Relaxed structures from a DFT study of the reaction Si-O + HF → Si-F + H-O of one molecule with one Si-O bond in fluorosilicate glass (SiOF) with 7% F (modelled as Si36F8O68)

They can include metastable forms, forms that only their symmetry keeps from distorting, and reference structures, such as a clean host or a free molecule. Many lattices were held, and may come from another functional. Learned potentials proposed many of the starting structures, and made any amorphous part.

A cell of the film with the gas or its products, at a minimum along the reaction's path (9 F, 1 H, 68 O and 36 Si atoms), relaxed in r2SCAN+rVV10:
114
Lattice="12.0532 0.0236 -0.2607 0.0233 12.0602 -0.1696 -0.2632 -0.1715 11.6149" pbc="T T T"
O 5.699 3.64 -0.122
Si 4.007 11.321 -0.045
O 10.868 2.583 0.095
O 3.256 7.301 0.128
O 8.957 0.816 0.462
O 11.066 8.565 0.476
O 5.517 11.203 0.545
O 7.07 7.249 0.717
O 3.498 2.626 1.003
O 3.017 0.079 1.12
Si 9.875 1.922 1.205
Si 4.73 3.675 1.159
O 4.154 5.15 1.32
Si 3.42 6.554 1.55
O 8.849 2.99 1.848
Si 2.934 1.448 1.964
Si 10.697 8.439 2.04
Si 7.862 7.056 2.11
F 7.385 10.351 2.117
Si 6.065 11.212 2.055
O 8.319 5.513 2.197
O 1.936 6.424 2.153
O 9.155 8.01 2.208
O 10.818 1.284 2.333
O 1.405 1.701 2.368
O 5.614 3.185 2.434
O 4.336 7.365 2.617
O 6.378 0.646 2.725
O 11.632 7.305 2.712
O 10.973 9.892 2.695
Si 8.852 4.194 2.922
O 4.899 10.543 2.937
O 3.91 1.346 3.273
Si 5.455 1.847 3.337
O 6.865 7.359 3.343
Si 0.186 1.361 3.359
O 10.366 4.392 3.422
Si 0.968 6.594 3.424
O 0.425 11.958 3.839
Si 5.35 7.354 3.878
F 3.299 3.942 4.045
O 0.737 5.127 4.044
Si 11.494 10.746 3.962
O 7.949 3.845 4.219
Si 11.675 4.119 4.306
O 2.721 9.836 4.315
Si 4.317 10.071 4.352
O 0.092 2.556 4.451
O 1.645 7.495 4.585
O 10.219 11.377 4.722
O 6.038 2.141 4.821
O 5.05 8.683 4.751
O 5.117 6.114 4.908
O 8.627 1.435 5.04
H 3.345 4.167 4.965
Si 7.542 2.625 5.179
Si 1.682 8.977 5.226
O 0.255 9.72 5.191
F 7.446 10.102 5.518
O 4.624 11.183 5.471
Si 9.61 0.449 5.858
O 11.398 4.47 5.867
F 11.254 7.07 6.049
F 10.781 1.303 6.488
Si 4.765 5.928 6.469
O 3.584 4.76 6.571
F 7.55 3.097 6.686
Si 11.76 5.755 6.771
O 2.136 8.884 6.774
O 8.846 11.801 6.899
Si 7.658 10.719 6.964
O 4.147 7.244 7.137
Si 4.759 11.205 7.074
O 6.049 5.475 7.306
O 1.302 5.903 7.255
O 6.316 11.49 7.42
Si 2.428 4.852 7.725
Si 3.377 8.52 7.741
O 4.385 9.784 7.749
O 3.782 0.317 7.791
O 8.044 9.512 7.96
O 1.684 3.462 8.052
O 11.062 5.603 8.196
O 8.429 5.606 8.339
Si 6.877 5.289 8.675
F 3.179 5.337 9.035
O 11.684 2.447 9.228
O 6.674 3.79 9.227
Si 9.799 5.52 9.183
O 2.911 8.183 9.248
Si 3.569 0.951 9.258
O 4.5 2.267 9.372
Si 1.201 2.719 9.415
O 2.022 1.348 9.508
Si 8.439 9.687 9.527
O 9.258 1.519 9.656
O 6.421 6.328 9.821
O 10.007 9.35 9.754
O 8.091 11.215 9.886
O 9.8 4.124 9.968
Si 10.351 2.623 10.12
Si 5.858 2.738 10.125
O 9.93 6.732 10.245
F 0.136 7.976 10.212
O 3.97 11.889 10.163
O 6.75 1.422 10.418
O 7.623 8.649 10.428
Si 8.174 0.677 10.537
Si 10.72 8.118 10.523
F 1.547 3.689 10.623
O 5.087 8.33 10.741
Si 6.496 7.577 10.834
Si 3.477 8.306 10.761
O 3.02 9.73 11.367

A cell of the film with the gas or its products, at a minimum along the reaction's path (9 F, 1 H, 68 O and 36 Si atoms), relaxed in r2SCAN+rVV10:
114
Lattice="12.0532 0.0236 -0.2607 0.0233 12.0602 -0.1696 -0.2632 -0.1715 11.6149" pbc="T T T"
O 5.939 3.471 0.013
Si 3.967 11.382 -0.026
O 10.182 3.068 0.099
O 3.308 7.345 0.125
O 11.113 8.55 0.376
O 8.839 0.833 0.464
O 5.507 11.26 0.49
O 7.089 7.2 0.644
O 3.679 2.58 1.077
Si 9.642 2.02 1.217
Si 4.88 3.666 1.201
O 4.302 5.155 1.193
O 3.064 0.065 1.283
Si 3.53 6.534 1.502
Si 10.763 8.364 1.937
O 10.899 1.399 2.001
Si 7.877 7.014 2.038
F 7.426 10.462 2.03
Si 6.084 11.292 1.99
Si 3.018 1.476 2.062
O 2.076 6.273 2.137
O 9.25 7.84 2.081
O 8.628 2.813 2.192
O 8.132 5.428 2.228
O 1.491 1.808 2.409
O 6.362 0.74 2.647
O 5.629 3.328 2.615
O 4.422 7.333 2.598
O 11.754 7.255 2.559
O 10.956 9.805 2.649
O 4.963 10.625 2.93
Si 8.774 4.196 3.021
Si 0.151 1.396 3.207
O 10.351 4.472 3.224
Si 1.052 6.538 3.35
O 6.953 7.524 3.258
O 3.952 1.476 3.419
Si 5.53 1.909 3.41
O 0.348 11.96 3.625
Si 5.46 7.437 3.838
Si 11.507 10.719 3.862
O 0.765 5.073 3.99
Si 11.601 4.127 4.182
O -0.072 2.537 4.343
O 2.782 9.866 4.275
Si 4.37 10.138 4.336
O 8.065 3.964 4.465
O 1.731 7.498 4.46
O 5.105 8.748 4.711
O 10.26 11.354 4.673
O 6.194 2.124 4.87
O 5.352 6.206 4.894
O 8.797 1.497 5.076
Si 1.744 8.964 5.147
O 0.334 9.743 5.087
Si 7.674 2.641 5.296
H 3.445 4.49 5.388
F 7.455 10.145 5.449
O 4.639 11.238 5.478
F 11.38 7.096 5.583
O 11.217 4.497 5.715
Si 9.716 0.42 5.859
O 3.542 4.976 6.217
Si 4.837 5.991 6.412
F 10.93 1.168 6.537
Si 11.678 5.835 6.505
F 2.097 3.181 6.658
O 2.184 8.808 6.699
F 7.636 2.984 6.835
Si 7.684 10.718 6.911
O 8.887 11.783 6.861
O 1.223 5.77 7.004
O 4.302 7.304 7.14
Si 4.78 11.258 7.085
O 5.966 5.311 7.321
O 6.353 11.478 7.41
Si 2.045 4.492 7.583
Si 3.417 8.523 7.711
O 3.868 0.404 7.828
O 10.829 6.036 7.832
O 4.34 9.852 7.75
O 8.066 9.49 7.878
O 8.308 5.729 8.399
F 3.239 4.864 8.585
O 0.942 3.93 8.679
Si 6.797 5.26 8.706
Si 9.804 5.568 8.97
O 2.964 8.167 9.224
Si 3.555 1.089 9.254
O 2.046 1.619 9.317
O 6.772 3.769 9.322
O 10.001 4.031 9.369
Si 8.487 9.578 9.443
O 4.532 2.357 9.451
O 9.248 1.444 9.643
O 10.044 9.175 9.615
Si 1.081 2.803 9.804
O 6.2 6.291 9.799
O 11.731 2.155 9.921
O 8.191 11.091 9.915
Si 10.217 2.645 10.137
Si 5.942 2.677 10.162
O 10.07 6.559 10.232
F 0.22 7.899 10.157
O 6.733 1.273 10.28
O 7.655 8.503 10.288
O 3.756 -0.02 10.394
Si 10.791 8 10.44
Si 8.172 0.578 10.503
Si 3.504 8.356 10.744
Si 6.462 7.546 10.778
O 5.118 8.42 10.763
F 1.638 3.518 11.107
O 3.01 9.78 11.331

A cell of the film after the reaction (9 F, 1 H, 68 O and 36 Si atoms), relaxed in r2SCAN+rVV10:
114
Lattice="12.0532 0.0236 -0.2607 0.0233 12.0602 -0.1696 -0.2632 -0.1715 11.6149" pbc="T T T"
Si 4.01 11.379 -0.062
O 10.417 2.864 0.008
O 5.88 3.624 -0.04
O 3.187 7.349 0.092
O 11.258 8.45 0.385
O 8.803 0.851 0.457
O 7.177 7.089 0.539
O 5.545 11.24 0.465
O 3.659 2.698 1.074
O 3.121 0.148 1.191
Si 9.735 1.968 1.174
Si 4.879 3.759 1.206
O 4.304 5.248 1.25
Si 3.489 6.611 1.498
Si 10.813 8.348 1.932
O 10.923 1.308 2.035
Si 3.046 1.529 2.02
Si 7.925 7.015 1.964
O 9.273 7.891 2.002
Si 6.087 11.322 1.976
O 8.778 2.881 2.099
F 7.406 10.462 2.084
O 8.255 5.459 2.223
O 2.056 6.31 2.166
O 1.524 1.773 2.438
O 4.386 7.492 2.524
O 6.394 0.78 2.583
O 5.684 3.366 2.569
O 11.014 9.806 2.606
O 11.739 7.243 2.669
O 4.91 10.726 2.897
Si 8.882 4.216 3.001
O 6.946 7.542 3.131
Si 0.189 1.359 3.225
O 10.443 4.508 3.294
O 3.996 1.515 3.362
Si 5.57 1.947 3.362
Si 1.067 6.548 3.41
Si 5.464 7.515 3.744
O 0.395 11.937 3.672
Si 11.53 10.695 3.854
O 0.856 5.074 4.077
Si 11.686 4.109 4.236
O -0.023 2.52 4.345
O 2.797 9.881 4.304
Si 4.379 10.195 4.313
O 8.12 3.954 4.408
O 1.788 7.493 4.508
O 5.181 8.832 4.633
O 10.26 11.315 4.64
O 6.238 2.134 4.823
O 5.312 6.279 4.775
O 8.839 1.495 5.005
O 0.33 9.701 5.084
Si 7.719 2.639 5.245
Si 1.765 8.974 5.174
H 3.002 4.99 5.333
F 7.494 10.178 5.445
O 4.66 11.289 5.456
F 11.577 7.019 5.738
Si 9.748 0.419 5.8
O 11.342 4.423 5.791
O 3.537 4.988 6.137
Si 4.788 6.022 6.289
F 10.989 1.158 6.436
Si 11.741 5.733 6.653
O 2.185 8.844 6.731
F 7.703 2.982 6.785
O 8.918 11.838 6.832
Si 7.718 10.771 6.898
O 4.336 7.372 7.038
Si 4.807 11.302 7.061
F 2.281 3.16 7.236
O 5.923 5.331 7.193
O 1.231 5.623 7.375
O 6.381 11.529 7.386
Si 3.463 8.554 7.689
O 4.371 9.895 7.727
O 3.886 0.45 7.792
O 10.765 5.918 7.884
O 8.12 9.56 7.878
Si 2.133 4.492 8.086
O 8.206 5.75 8.361
Si 6.684 5.269 8.611
F 3.467 5.096 8.689
Si 9.668 5.583 9.001
Si 3.509 1.04 9.242
O 6.616 3.765 9.206
O 3.028 8.183 9.205
O 1.942 1.384 9.372
O 11.507 2.119 9.366
O 1.312 3.98 9.391
O 4.361 2.389 9.51
O 9.783 4.069 9.491
Si 8.41 9.629 9.473
O 9.027 1.467 9.596
O 6.083 6.298 9.71
O 9.962 9.283 9.777
Si 0.964 2.51 9.953
Si 10.108 2.593 10.004
F 0.104 7.913 9.999
O 8.009 11.116 9.953
Si 5.811 2.735 10.144
O 9.939 6.634 10.211
O 7.553 8.498 10.199
O 3.847 -0.098 10.319
O 6.577 1.323 10.357
Si 10.742 8.028 10.44
Si 8.013 0.607 10.531
Si 6.423 7.498 10.736
Si 3.48 8.357 10.752
O 5.085 8.364 10.89
O 3.006 9.791 11.335
F 1.061 2.593 11.53

A cell of the film with the gas or its products, at a minimum along the reaction's path (9 F, 1 H, 68 O and 36 Si atoms), relaxed in r2SCAN+rVV10:
114
Lattice="11.5914 -0.0916 -0.1831 -0.0939 12.4355 0.1593 -0.1826 0.161 11.8605" pbc="T T T"
O 5.034 0.04 -0.035
Si 0.85 7.507 0.234
O 2.054 8.598 0.229
O 10.704 0.757 0.3
F 5.937 7.178 0.253
Si 8.934 4.234 0.386
O 1.466 6.029 0.446
O 8.923 11.131 0.56
Si 10.466 11.588 0.576
Si 2.87 5.309 0.728
Si 7.455 10.527 0.733
O 7.822 3.251 1.023
O 7.547 8.977 1.201
Si 6.257 3.009 1.268
O 2.608 3.815 1.273
O 11.44 7.769 1.264
Si 5.531 0.069 1.51
O 9.526 5.152 1.571
Si 6.603 7.725 1.577
F 3.628 6.14 1.848
O 6.586 11.37 1.824
O 6.112 1.53 1.858
O 11.128 11.176 1.98
F 5.725 4.046 2.341
O 7.42 6.531 2.279
F 0.914 2.263 2.469
O 5.439 8.171 2.606
Si 2.19 3.175 2.688
O 4.2 12.26 2.682
Si 8.818 5.928 2.808
Si 11.257 7.679 2.87
O 3.405 2.267 3.218
O 9.783 7.136 3.233
O 11.311 9.13 3.549
Si 10.771 10.644 3.455
Si 3.723 0.768 3.72
O 1.827 4.344 3.718
O 0.79 6.787 3.676
O 9.178 10.83 3.74
O 8.595 4.971 4.094
Si 5.288 7.88 4.178
O 2.355 0.14 4.255
Si 0.966 5.429 4.535
F 5.319 6.303 4.453
O 11.124 4.711 4.707
O 3.89 8.427 4.731
O -0.069 11.558 4.8
O 6.852 11.719 4.761
O 4.829 0.801 4.9
O 6.538 8.538 4.951
Si 8.397 11.34 5.073
Si 9.624 4.407 5.229
O 9.448 2.81 5.348
Si 1.415 11.64 5.404
O 9.262 0.174 5.522
H 6.079 5.044 5.502
O 2.054 10.16 5.463
Si 5.561 12 5.695
Si 3.488 9.539 5.838
O 4.606 10.702 5.798
O 1.783 5.771 5.883
O 8.358 10.095 6.12
F 6.479 4.609 6.233
Si 9.629 1.528 6.309
Si 7.463 8.763 6.252
O 8.389 7.476 6.417
O 9.426 5.114 6.672
O 11.152 1.495 6.862
O 1.403 12.263 6.887
O 3.005 3.806 7.218
O 6.059 12.355 7.186
Si 2.21 5.204 7.322
O 3.404 8.847 7.284
O 8.599 1.651 7.53
Si 8.964 6.425 7.493
F 6.523 8.924 7.518
Si 0.742 0.779 7.798
O 4.382 1.621 7.85
O 3.089 6.331 8.074
F 0.891 4.934 8.175
Si 5.493 0.568 8.346
Si 3.206 2.618 8.313
O 10.201 7.12 8.252
O 1.077 7.993 8.269
O 1.831 1.785 8.428
Si 2.692 7.88 8.355
O 7.822 6.121 8.59
Si 11.301 8.043 8.944
Si 8.06 2.01 8.984
O 10.892 9.622 8.974
O 7.877 3.589 9.135
O -0.006 12.283 9.104
O 6.645 1.275 9.23
O 4.729 11.861 9.442
Si 7.346 5.016 9.649
O 3.631 3.3 9.713
O 5.735 4.992 9.774
O 3.161 8.308 9.834
Si 0.09 10.909 9.934
O 9.115 1.509 10.096
O 1.648 10.473 10.089
F 0.029 2.357 10.405
Si 4.559 4.265 10.612
O -0.094 7.679 10.673
Si 2.654 9.456 10.858
Si 4.978 11.39 10.963
Si 10.293 2.052 11.052
O 8.054 5.298 11.094
O 6.48 10.807 11.176
O 11.051 11.025 11.219
O 3.605 5.388 11.276
O 3.93 10.248 11.402
O 9.953 3.494 11.672
O 5.24 3.362 11.772

A cell of the film with the gas or its products, at a minimum along the reaction's path (9 F, 1 H, 68 O and 36 Si atoms), relaxed in r2SCAN+rVV10:
114
Lattice="11.5914 -0.0916 -0.1831 -0.0939 12.4355 0.1593 -0.1826 0.161 11.8605" pbc="T T T"
O 10.278 3.284 -0.002
O 4.611 0.061 0.145
O 10.954 0.718 0.107
Si 1.083 7.369 0.227
O 2.478 8.204 0.201
Si 8.929 4.033 0.452
O 1.446 5.836 0.589
O 8.83 11.514 0.72
Si 10.441 11.65 0.662
Si 7.337 10.933 0.76
O 7.845 2.918 0.935
Si 2.888 5.193 0.898
O 7.375 9.35 1.016
Si 6.254 2.988 1.169
O 7.579 6.797 1.194
Si 6.525 8 1.188
O 0.131 7.985 1.364
O 2.669 3.7 1.464
Si 5.22 0.193 1.645
O 9.304 4.976 1.7
O 5.759 1.687 1.941
O 6.396 11.617 1.908
F 3.596 6.052 2.028
F 5.943 4.258 2.08
O 11.068 11.356 2.109
Si 8.589 6.279 2.345
F 1.016 1.961 2.438
O 5.647 8.055 2.529
O 9.689 7.379 2.713
Si 11.247 7.761 2.719
Si 2.058 3.087 2.826
O 3.959 12.389 2.901
O 11.342 9.163 3.494
Si 10.796 10.677 3.539
O 3.278 2.401 3.627
O 1.29 4.208 3.674
O 7.773 6.081 3.713
O 0.564 6.75 3.663
H 7.111 5.386 3.809
O 9.209 10.792 3.872
Si 3.662 0.885 4.03
Si 5.394 7.823 4.09
F 5.223 6.285 4.442
O 10.541 4.91 4.511
Si 0.519 5.365 4.486
O 4 8.524 4.492
O 2.375 0.296 4.777
O -0.014 11.531 4.909
O 6.94 11.741 4.917
O 4.939 0.856 5.016
F 8.042 3.969 4.975
O 6.587 8.47 4.965
Si 8.453 11.265 5.225
O 2.121 10.127 5.359
Si 9.524 4.163 5.515
O 10.037 2.648 5.621
Si 1.426 11.555 5.616
O 9.382 0.037 5.717
Si 3.57 9.515 5.685
O 4.642 10.715 5.78
Si 5.608 12.003 5.788
O 1.266 5.538 5.909
O 8.367 9.988 6.224
Si 7.488 8.638 6.285
Si 9.821 1.341 6.536
O 8.453 7.374 6.478
O 9.447 4.986 6.903
O 3.474 8.712 7.073
O 11.247 1.187 7.239
O 2.71 3.705 7.201
O 1.342 11.841 7.207
Si 1.934 5.117 7.308
O 6.004 12.298 7.323
F 6.519 8.754 7.535
O 8.636 1.62 7.58
Si 9.021 6.382 7.612
O 4.513 1.843 7.813
O 2.927 6.265 7.869
Si 0.873 0.502 8.108
Si 2.703 7.847 8.18
O 1.097 8.091 8.163
Si 3.19 2.623 8.315
O 10.281 7.064 8.332
Si 5.462 0.673 8.399
F 0.756 4.938 8.365
O 2.029 1.532 8.551
O 7.865 6.162 8.718
Si 8.043 2.046 8.999
O 7.705 3.607 8.954
O 10.896 9.543 9.128
Si -0.19 8.095 9.15
O 6.667 1.265 9.289
O 4.5 12.15 9.538
O 0.155 12.184 9.546
O 3.27 8.286 9.624
O 3.571 3.436 9.662
Si 7.319 4.992 9.673
O 5.707 5.104 9.819
O 9.108 1.697 10.151
Si 0.083 10.732 10.228
F 0.029 2.542 10.259
O 1.61 10.232 10.392
Si 4.544 4.3 10.61
O 0.194 7.559 10.635
Si 2.835 9.268 10.834
Si 10.401 2.106 11.019
Si 4.811 11.598 11.021
O 8.079 5.036 11.102
O 6.408 11.366 11.202
O 4.05 10.208 11.284
O 10.888 10.781 11.446
O 3.636 5.334 11.451
O 5.292 3.292 11.636
F 5.383 7.901 11.822

A cell of the film after the reaction (9 F, 1 H, 68 O and 36 Si atoms), relaxed in r2SCAN+rVV10:
114
Lattice="11.5914 -0.0916 -0.1831 -0.0939 12.4355 0.1593 -0.1826 0.161 11.8605" pbc="T T T"
O 10.268 3.297 -0.038
O 4.614 0.053 0.149
O 10.947 0.731 0.116
Si 1.096 7.361 0.234
O 2.498 8.185 0.202
Si 8.924 4.042 0.435
O 1.453 5.829 0.607
O 8.831 11.516 0.725
Si 10.441 11.662 0.673
Si 7.341 10.926 0.761
O 7.843 2.92 0.908
Si 2.9 5.191 0.9
O 7.388 9.34 1.006
Si 6.255 2.982 1.16
O 7.566 6.783 1.219
Si 6.529 7.998 1.194
O 0.152 7.995 1.367
O 2.688 3.697 1.465
Si 5.226 0.185 1.648
O 9.304 4.969 1.695
O 5.777 1.677 1.936
O 6.394 11.6 1.91
F 3.618 6.049 2.024
F 5.949 4.248 2.077
O 11.064 11.378 2.125
F 1.011 1.975 2.431
Si 8.598 6.27 2.353
O 5.649 8.078 2.533
O 9.7 7.374 2.696
Si 11.254 7.768 2.717
Si 2.061 3.092 2.823
O 3.964 12.39 2.904
O 11.33 9.171 3.49
Si 10.782 10.683 3.545
O 3.27 2.399 3.631
O 1.298 4.222 3.662
O 7.81 6.07 3.738
O 0.572 6.765 3.671
H 7.129 5.393 3.834
O 9.191 10.793 3.867
Si 3.649 0.882 4.03
Si 5.397 7.834 4.093
F 5.245 6.29 4.43
O 10.543 4.916 4.495
Si 0.523 5.372 4.481
O 3.997 8.516 4.497
O 2.353 0.287 4.758
O -0.036 11.522 4.929
O 6.917 11.749 4.904
O 4.914 0.855 5.031
F 8.058 3.931 4.96
O 6.588 8.481 4.97
Si 8.434 11.284 5.214
O 2.111 10.121 5.347
Si 9.532 4.169 5.505
O 10.079 2.668 5.64
Si 1.416 11.547 5.614
O 9.359 0.072 5.681
Si 3.558 9.511 5.684
O 4.63 10.712 5.782
Si 5.593 12.002 5.79
O 1.262 5.534 5.909
O 8.352 10.021 6.23
Si 7.485 8.662 6.292
Si 9.819 1.35 6.528
O 8.463 7.411 6.49
O 9.434 5.007 6.882
O 3.458 8.711 7.071
O 11.232 1.149 7.244
O 2.71 3.702 7.197
O 1.351 11.832 7.206
Si 1.929 5.112 7.307
O 6 12.293 7.323
F 6.511 8.773 7.539
O 8.626 1.636 7.562
Si 9.015 6.395 7.61
O 4.511 1.84 7.816
O 2.919 6.262 7.87
Si 0.874 0.488 8.108
Si 2.695 7.844 8.182
O 1.089 8.088 8.173
Si 3.185 2.619 8.312
Si 5.462 0.671 8.399
F 0.751 4.928 8.362
O 10.274 7.056 8.351
O 2.022 1.529 8.541
O 7.847 6.163 8.702
Si 8.048 2.045 8.993
O 7.724 3.609 8.971
Si -0.193 8.087 9.166
O 10.894 9.534 9.154
O 6.67 1.268 9.283
O 4.503 12.149 9.541
O 3.274 8.283 9.621
O 0.171 12.171 9.554
O 3.559 3.431 9.661
Si 7.315 4.997 9.669
O 5.702 5.09 9.808
O 9.122 1.674 10.13
Si 0.089 10.726 10.246
F 0.038 2.533 10.256
O 1.612 10.218 10.411
Si 4.538 4.293 10.605
O 0.203 7.544 10.645
Si 2.845 9.258 10.838
Si 10.401 2.105 11.007
Si 4.816 11.594 11.023
O 8.069 5.065 11.101
O 6.415 11.365 11.202
O 4.059 10.2 11.283
O 3.635 5.335 11.444
O 10.898 10.791 11.464
O 5.279 3.285 11.635
F 5.387 7.893 11.828

A cell of the film with the gas or its products, at a minimum along the reaction's path (9 F, 1 H, 68 O and 36 Si atoms), relaxed in r2SCAN+rVV10:
114
Lattice="12.0532 0.0236 -0.2607 0.0233 12.0602 -0.1696 -0.2632 -0.1715 11.6149" pbc="T T T"
Si 4.084 11.32 -0.059
O 10.871 2.634 0.064
O 3.254 7.348 0.052
O 8.92 0.895 0.404
O 11.104 8.526 0.44
O 5.588 11.073 0.511
O 7.074 7.242 0.627
O 3.554 2.609 0.961
Si 4.733 3.726 1.091
O 3.162 0.047 1.204
Si 9.899 1.932 1.165
O 4.08 5.166 1.266
Si 3.404 6.607 1.471
Si 2.98 1.461 1.946
O 8.936 2.987 1.914
Si 7.856 7.049 2.028
Si 10.701 8.421 1.998
Si 6.111 11.245 2.019
O 8.297 5.5 2.126
O 1.917 6.501 2.067
O 9.153 7.997 2.132
O 10.869 1.188 2.197
F 7.47 10.466 2.184
O 1.453 1.695 2.345
O 5.605 3.307 2.409
O 6.333 0.744 2.536
O 4.338 7.398 2.534
O 10.967 9.878 2.649
O 11.62 7.292 2.704
Si 8.897 4.248 2.918
O 4.961 10.637 2.957
Si 0.191 1.339 3.292
O 3.923 1.509 3.313
Si 5.513 1.935 3.266
O 6.856 7.357 3.258
O 10.387 4.563 3.421
Si 0.98 6.601 3.367
Si 5.344 7.358 3.805
O 0.437 11.944 3.781
O 0.826 5.092 3.927
Si 11.509 10.734 3.908
O 8.002 3.896 4.225
Si 11.712 4.158 4.238
O 2.748 9.829 4.22
O -0.016 2.57 4.319
Si 4.34 10.084 4.325
O 1.667 7.487 4.532
O 6.126 2.144 4.742
O 5.075 8.689 4.686
O 10.242 11.365 4.683
H 3.082 1.532 4.818
O 5.073 6.103 4.805
O 8.714 1.469 4.987
Si 7.617 2.643 5.148
O 0.283 9.709 5.124
Si 1.716 8.98 5.153
F 2.427 1.625 5.494
F 7.476 10.094 5.496
O 4.594 11.174 5.478
Si 9.662 0.453 5.818
O 11.514 4.495 5.81
F 11.361 7.087 6.026
Si 4.784 5.905 6.388
F 10.848 1.276 6.456
O 3.678 4.718 6.604
F 7.582 3.061 6.668
Si 11.869 5.765 6.739
O 2.198 8.913 6.691
O 8.861 11.831 6.847
Si 7.688 10.734 6.933
O 4.182 7.236 7.059
Si 4.777 11.191 7.078
O 6.144 5.542 7.164
O 1.404 5.911 7.238
O 6.339 11.496 7.379
Si 2.514 4.836 7.72
Si 3.415 8.504 7.671
O 4.44 9.757 7.74
O 3.811 0.284 7.837
O 8.09 9.546 7.946
O 1.719 3.479 8.066
O 11.143 5.602 8.15
O 8.503 5.587 8.223
Si 6.936 5.35 8.552
O 6.656 3.877 9.149
F 3.225 5.33 9.056
Si 9.852 5.558 9.102
O 11.705 2.474 9.21
O 2.908 8.174 9.166
Si 3.593 0.992 9.262
O 4.489 2.34 9.313
Si 1.226 2.733 9.413
O 2.039 1.354 9.521
Si 8.457 9.763 9.516
O 9.262 1.603 9.608
O 6.526 6.426 9.68
O 10.023 9.447 9.781
O 8.091 11.298 9.821
O 9.849 4.196 9.949
Si 5.852 2.821 10.046
Si 10.371 2.683 10.088
O 9.934 6.813 10.118
F 0.149 8.053 10.148
O 6.746 1.506 10.336
O 4.032 -0.046 10.401
O 7.628 8.751 10.436
Si 8.166 0.761 10.47
Si 10.738 8.171 10.474
F 1.563 3.68 10.645
O 5.093 8.327 10.649
Si 3.485 8.332 10.667
Si 6.526 7.623 10.753
O 3.044 9.777 11.251
O 5.444 3.536 11.435

A cell of the film with the gas or its products, at a minimum along the reaction's path (9 F, 1 H, 68 O and 36 Si atoms), relaxed in r2SCAN+rVV10:
114
Lattice="12.0532 0.0236 -0.2607 0.0233 12.0602 -0.1696 -0.2632 -0.1715 11.6149" pbc="T T T"
O 5.746 3.612 -0.139
Si 4.07 11.311 -0.07
O 10.885 2.56 0.093
O 3.239 7.335 0.107
O 8.957 0.806 0.447
O 11.078 8.536 0.459
O 5.572 11.136 0.526
O 7.088 7.205 0.68
O 3.534 2.603 0.965
O 3.092 0.055 1.12
Si 4.749 3.673 1.121
Si 9.89 1.893 1.196
O 4.167 5.155 1.204
Si 3.434 6.546 1.497
Si 2.973 1.437 1.941
O 8.884 2.963 1.864
Si 10.696 8.402 2.017
Si 6.102 11.212 2.04
O 1.944 6.396 2.103
Si 7.867 7.025 2.081
F 7.44 10.382 2.147
O 8.352 5.49 2.18
O 9.151 7.994 2.185
O 10.839 1.239 2.311
O 1.43 1.662 2.324
O 5.612 3.221 2.429
O 4.337 7.327 2.593
O 6.379 0.671 2.658
O 11.611 7.232 2.677
O 11.006 9.839 2.689
Si 8.885 4.181 2.92
O 4.942 10.548 2.935
Si 0.215 1.318 3.319
O 3.926 1.366 3.269
Si 5.472 1.863 3.309
O 6.863 7.314 3.309
O 10.405 4.4 3.413
Si 0.973 6.577 3.364
F 3.149 4.004 3.646
H 2.267 4.337 3.797
O 0.454 11.922 3.809
Si 5.35 7.309 3.858
Si 11.525 10.71 3.946
O 0.817 5.054 3.956
O 7.997 3.835 4.227
O 2.743 9.787 4.249
Si 11.709 4.087 4.281
Si 4.338 10.041 4.326
O 0.128 2.529 4.405
O 1.631 7.458 4.542
O 5.066 8.651 4.718
O 10.25 11.344 4.701
O 6.076 2.127 4.789
O 5.106 6.072 4.88
O 8.657 1.403 4.997
Si 7.577 2.597 5.161
Si 1.715 8.943 5.186
O 0.292 9.697 5.179
F 7.465 10.071 5.498
O 4.607 11.143 5.465
Si 9.632 0.42 5.829
O 11.493 4.471 5.833
F 11.324 7.053 6.06
F 10.8 1.282 6.455
Si 4.798 5.868 6.453
F 7.595 3.036 6.677
O 3.664 4.709 6.675
O 2.199 8.838 6.718
Si 11.844 5.737 6.774
Si 7.673 10.696 6.941
O 8.863 11.777 6.869
O 4.223 7.213 7.124
Si 4.771 11.18 7.064
O 6.141 5.467 7.237
O 1.379 5.888 7.261
O 6.332 11.473 7.386
Si 3.427 8.478 7.707
O 4.414 9.76 7.748
O 3.801 0.295 7.79
Si 2.493 4.831 7.775
O 8.059 9.495 7.946
O 1.705 3.46 8.097
O 11.13 5.552 8.185
O 8.496 5.568 8.301
Si 6.936 5.275 8.621
F 3.167 5.329 9.125
Si 3.611 0.954 9.249
O 11.715 2.398 9.233
O 6.713 3.785 9.197
Si 9.854 5.489 9.16
O 2.925 8.153 9.205
O 4.529 2.282 9.332
Si 1.228 2.696 9.444
O 2.065 1.332 9.528
Si 8.456 9.672 9.512
O 9.285 1.501 9.645
O 10.025 9.336 9.737
O 6.483 6.322 9.762
O 8.112 11.201 9.867
O 9.848 4.104 9.964
Si 10.381 2.596 10.115
Si 5.89 2.735 10.09
O 9.974 6.713 10.209
F 0.167 7.986 10.201
O 4.034 -0.139 10.337
O 6.771 1.409 10.373
O 7.642 8.642 10.424
Si 8.19 0.664 10.514
Si 10.745 8.105 10.5
F 1.537 3.649 10.676
Si 3.493 8.3 10.713
O 5.103 8.282 10.704
Si 6.522 7.55 10.798
O 3.058 9.743 11.289
